Relaxed surfaces of Ba2NaOsO6 (Fm-3m)

Miller indices refer to the conventional cell with roughly a = 8.3 Å. A slab's termination, or an adsorbate's site, needn't be the most stable one. Unless it was free, the lattice is the bulk crystal's, which may come from another functional.

A (110) slab (8 Ba, 4 Na, 24 O and 4 Os atoms, net moment 4 μB), relaxed in r2SCAN:
40
Lattice="5.8533 0 0 0 8.2777 0 0 0 27.2393" pbc="T T F"
O 1.496 0 8.078
O 4.357 0 8.078
Os 2.927 0 9.146
O 2.927 1.894 9.234
Na 2.927 4.139 9.227
O 2.927 6.384 9.234
Ba 0 1.873 9.466
Ba 0 6.405 9.466
O 1.63 0 10.637
O 4.223 0 10.637
O 1.294 4.139 10.7
O 4.56 4.139 10.7
Ba 2.927 2.024 12.136
O 0 2.239 12.121
Os 0 4.139 12.097
O 0 6.039 12.121
Ba 2.927 6.253 12.136
Na 0 0 12.262
O 1.353 4.139 13.383
O 4.501 4.139 13.383
O 1.574 0 13.856
O 4.279 0 13.856
Na 2.927 4.139 14.978
Os 2.927 0 15.142
O 2.927 1.9 15.118
Ba 0 2.114 15.103
Ba 0 6.163 15.103
O 2.927 6.378 15.118
O 1.633 0 16.54
O 4.22 0 16.54
O 1.296 4.139 16.602
O 4.557 4.139 16.602
Ba 2.927 2.266 17.773
Ba 2.927 6.012 17.773
Na 0 0 18.012
O 0 2.245 18.005
O 0 6.033 18.005
Os 0 4.139 18.094
O 1.431 4.139 19.162
O 4.423 4.139 19.162

A (111) slab (12 Ba, 6 Na, 36 O and 6 Os atoms, net moment 6 μB), relaxed in r2SCAN:
60
Lattice="5.8533 0 0 0 10.1381 0 0 0 30.1375" pbc="T T F"
Na 0 10.105 7.976
O 1.577 0.877 9.131
O 4.276 0.877 9.131
O 0 8.292 9.138
O 2.927 3.218 9.229
O 1.373 5.991 9.28
O 4.48 5.991 9.28
Ba 0 3.41 9.364
Ba 2.927 8.36 9.374
Os 2.927 1.678 10.179
Os 0 6.738 10.224
O 2.927 0.156 11.308
O 1.572 2.426 11.33
O 4.281 2.426 11.33
O 0 5.2 11.383
O 1.31 7.558 11.367
O 4.543 7.558 11.367
Ba 0 0.008 11.49
Ba 2.927 5.041 11.489
Na 0 3.365 12.706
Na 2.927 8.453 12.71
Ba 2.927 1.698 13.818
Ba 0 6.755 13.82
O 0 1.543 14.002
O 1.599 4.295 13.99
O 4.254 4.295 13.99
O 2.927 6.599 13.98
O 1.329 9.388 13.977
O 4.524 9.388 13.977
Os 0 0 15.069
Os 2.927 5.069 15.069
O 1.599 5.843 16.148
O 4.254 5.843 16.148
O 0 8.595 16.136
O 1.329 0.75 16.161
O 4.524 0.75 16.161
O 2.927 3.539 16.157
Ba 0 3.383 16.318
Ba 2.927 8.44 16.319
Na 2.927 1.685 17.428
Na 0 6.774 17.432
Ba 2.927 5.097 18.648
Ba 0 10.13 18.648
O 1.31 2.58 18.77
O 4.543 2.58 18.77
O 0 4.938 18.755
O 1.572 7.712 18.807
O 4.281 7.712 18.807
O 2.927 9.982 18.83
Os 0 3.4 19.914
Os 2.927 8.46 19.958
Ba 2.927 1.779 20.763
Ba 0 6.728 20.773
O 1.373 4.147 20.858
O 4.48 4.147 20.858
O 2.927 6.92 20.909
O 0 1.847 21
O 1.577 9.261 21.007
O 4.276 9.261 21.007
Na 0 0.033 22.162

A (331) slab (12 Ba, 6 Na, 36 O and 6 Os atoms, net moment 6 μB), relaxed in r2SCAN with the first 21 atoms held:
60
Lattice="5.8533 0 0 2.9266 12.7569 0 0 0 27.8837" pbc="T T F"
Na 0 0 12.043
O 1.33 4.334 12.388
O 4.524 4.334 12.388
Ba 5.853 10.743 12.518
O 2.927 10.559 12.561
Os 2.927 8.728 12.992
O 2.927 6.898 13.424
Ba 5.853 6.714 13.467
O 1.597 0.366 13.597
O 4.256 0.366 13.597
Na 2.927 4.7 13.942
O 4.256 9.033 14.287
O 7.45 9.033 14.287
Ba 5.853 2.686 14.417
O 2.927 2.502 14.46
Os 2.927 0.671 14.891
O 5.853 11.598 15.323
Ba 2.927 11.414 15.366
O 1.33 5.066 15.496
O 4.524 5.066 15.496
Na 5.853 9.4 15.841
O 4.441 11.814 8.027
O 7.266 11.814 8.027
O 2.927 1.127 8.83
Ba 5.853 1.324 8.91
Os 5.853 12.066 9.088
O 5.853 10.245 9.606
O 1.357 3.729 9.852
O 4.496 3.729 9.852
Ba 2.927 10.319 9.852
Na 5.853 8.076 10.186
O 4.551 12.361 10.529
O 7.156 12.361 10.529
O 5.853 5.899 10.673
Ba 2.927 5.843 10.848
Os 5.853 4.04 11.033
Ba 2.927 1.949 11.547
O 5.853 2.181 11.486
O 4.234 8.417 11.634
O 7.472 8.417 11.634
O 1.619 0.997 16.249
O 4.234 0.997 16.249
Ba 2.927 7.471 16.305
O 5.853 7.203 16.414
Os 5.853 5.351 16.841
Ba 2.927 3.517 16.969
O 5.853 3.505 17.21
O 4.226 9.776 17.362
O 7.481 9.776 17.362
Na 5.853 1.327 17.691
Ba 5.853 11.854 18.026
O 1.36 5.666 18.114
O 4.493 5.666 18.114
O 2.927 11.948 18.296
Os 2.927 10.122 18.812
Ba 5.853 8.191 18.903
O 2.927 8.246 19.163
Na 2.927 6.12 19.542
O 4.365 10.356 19.846
O 7.342 10.356 19.846

A (111) slab (6 Ba, 3 Na, 18 O and 3 Os atoms, net moment 2.9 μB), relaxed in r2SCAN with the first 10 atoms held:
30
Lattice="5.8533 0 0 -2.9266 5.0691 0 0 0 28.9427" pbc="T T F"
Na 0 3.379 12.679
Ba 2.927 1.69 13.874
O 0 1.535 13.983
O -1.597 4.301 13.983
O 1.597 4.301 13.983
Os 0 0 15.069
O 1.33 0.768 16.154
O 4.524 0.768 16.154
O 2.927 3.534 16.154
Ba 0 3.379 16.264
Na 0 0 8.008
O 1.571 0.907 9.146
O 4.283 0.907 9.146
O 2.927 3.255 9.146
Ba 0 3.379 9.401
Os 2.927 1.69 10.204
O 2.927 0.141 11.325
O 1.585 2.464 11.325
O 4.268 2.464 11.325
Ba 0 0 11.515
Na 2.927 1.69 17.44
Ba 0 0 18.658
O -1.324 2.615 18.767
O 1.324 2.615 18.767
O 0 4.909 18.767
Os 0 3.379 19.919
Ba 2.927 1.69 20.85
O 0 1.832 20.886
O -1.34 4.153 20.886
O 1.34 4.153 20.886

A (210) slab (12 Ba, 6 Na, 36 O and 6 Os atoms, net moment 6 μB), relaxed in r2SCAN with the first 29 atoms held:
60
Lattice="8.2777 0 0 -4.1389 9.2548 0 0 0 27.5778" pbc="T T F"
O 4.139 9.086 11.433
Ba -2.069 4.627 11.517
Ba 2.069 4.627 11.517
O 4.139 0.169 11.602
O 4.139 6.563 12.274
Na 0 1.851 12.443
O 2.258 1.851 12.443
Os 4.139 1.851 12.443
O 6.019 1.851 12.443
O 0 6.394 12.612
O 4.139 3.533 13.284
Ba -2.069 8.329 13.368
Ba 2.069 8.329 13.368
O 0 3.871 13.453
O 4.139 1.01 14.125
O -1.881 5.553 14.294
Os 0 5.553 14.294
O 1.881 5.553 14.294
Na 4.139 5.553 14.294
O 0 0.841 14.463
O 0 7.235 15.135
Ba 2.069 2.776 15.219
Ba 6.208 2.776 15.219
O 4.139 7.573 15.304
O 0 4.712 15.976
Os 0 0 16.145
O 1.881 0 16.145
Na 4.139 0 16.145
O 6.397 0 16.145
O 0 3.286 7.123
Na 4.139 3.849 8.691
Os 0 3.617 8.796
O 1.867 3.499 8.972
O 6.411 3.499 8.972
O 4.139 8.371 9.019
O 0 5.23 9.572
O 4.139 5.698 9.845
Ba 2.03 0.81 9.927
Ba 6.248 0.81 9.927
O 0 2.37 10.171
Os 4.139 7.362 10.53
Na 0 7.271 10.568
O -2.251 7.429 10.624
O 2.251 7.429 10.624
O 4.139 2.615 10.704
O 4.139 4.547 16.33
O 4.139 2.085 17.032
Ba -2.119 6.509 16.991
Ba 2.119 6.509 16.991
O 0 1.684 17.051
O 4.139 8.421 17.846
Na 0 3.683 17.965
O 2.25 3.706 18.014
O 6.028 3.706 18.014
Os 4.139 3.758 18.077
O 0 8.406 18.299
Ba 2.297 0.83 18.617
Ba 5.981 0.83 18.617
O 4.139 5.406 18.754
O 4.139 2.643 19.519

A (210) slab (12 Ba, 6 Na, 36 O and 6 Os atoms, net moment 6 μB), relaxed in r2SCAN:
60
Lattice="8.2777 0 0 -4.1389 9.2548 0 0 0 26.9058" pbc="T T F"
O 4.279 6.366 7.107
Ba 2.311 8.667 8.172
O -0.4 1.262 8.692
Os 4.092 5.681 8.668
Na -0.107 5.668 8.846
O 2.226 5.841 8.79
O 3.851 3.903 8.884
O 4.246 0.808 9.007
O 5.875 5.365 9.133
Ba 1.766 2.351 9.549
Ba 6.156 2.723 9.85
O -0.014 7.564 9.942
O 4.099 6.935 10.016
O 2.252 0.04 10.747
Os -0.017 9.247 10.68
Na 4.151 9.194 10.691
O 0.046 4.484 10.775
O 1.897 9.161 10.76
O 4.186 1.669 11.499
O -0.003 1.967 11.724
Ba 1.956 6.522 11.686
Ba -2.012 6.557 11.679
O 6.388 3.762 12.419
O -0.037 8.439 12.416
Os 0.013 3.697 12.484
O 1.899 3.703 12.472
Na 4.128 3.674 12.512
O 4.169 8.209 12.741
Ba 6.21 0.902 13.445
O 0.014 5.401 13.365
Ba 2.068 0.949 13.461
O 4.125 5.705 13.54
O -0.031 2.897 14.165
Na 0.011 7.431 14.394
O 2.24 7.403 14.434
Os 4.126 7.408 14.422
O 4.176 2.667 14.49
O -2.249 7.344 14.487
Ba 6.151 4.549 15.227
Ba 2.183 4.584 15.219
O 4.142 9.138 15.182
O 4.092 0.182 15.407
O 2.242 1.945 16.145
O 4.092 6.622 16.13
O 6.026 1.811 16.159
Na -0.012 1.911 16.215
Os 4.156 1.859 16.226
O 0.04 4.171 16.889
O 4.153 3.541 16.964
Ba -2.017 8.383 17.056
Ba 2.373 8.755 17.357
O -1.736 5.741 17.773
O 4.032 1.043 17.898
O 0.288 7.203 18.022
O 1.913 5.265 18.116
Na 4.246 5.438 18.06
O 0.4 0.589 18.214
Os 0.047 5.425 18.238
Ba 1.828 2.438 18.734
O -0.14 4.739 19.799
